Relaxed surfaces of Pt3Au (P-3m1)

Miller indices refer to the conventional cell with roughly a = 5.6 Å, c = 13.9 Å. A slab's termination, or an adsorbate's site, needn't be the most stable one. Unless it was free, the lattice is the bulk crystal's, which may come from another functional.

A (0001) slab (6 Au and 18 Pt atoms), relaxed in r2SCAN:
24
Lattice="5.6123 0 0 -2.8061 4.8604 0 0 0 25.7597" pbc="T T F"
Au 1.401 0.809 7.058
Au 4.211 0.809 7.058
Au 2.806 3.242 7.058
Pt 0 3.24 7.276
Pt 0 0 9.491
Pt 2.806 0.007 9.497
Pt 1.409 2.427 9.497
Pt 4.203 2.427 9.497
Pt 2.806 1.62 11.737
Pt 0 1.621 11.766
Pt -1.403 4.05 11.766
Pt 1.403 4.05 11.766
Pt 1.403 0.81 13.994
Pt 4.209 0.81 13.994
Pt 0 3.24 14.022
Pt 2.806 3.24 13.994
Pt 0 0 16.269
Pt -1.397 2.434 16.263
Pt 1.397 2.434 16.263
Pt 0 4.854 16.263
Pt 2.806 1.62 18.484
Au 0 1.618 18.702
Au -1.405 4.051 18.702
Au 1.405 4.051 18.702
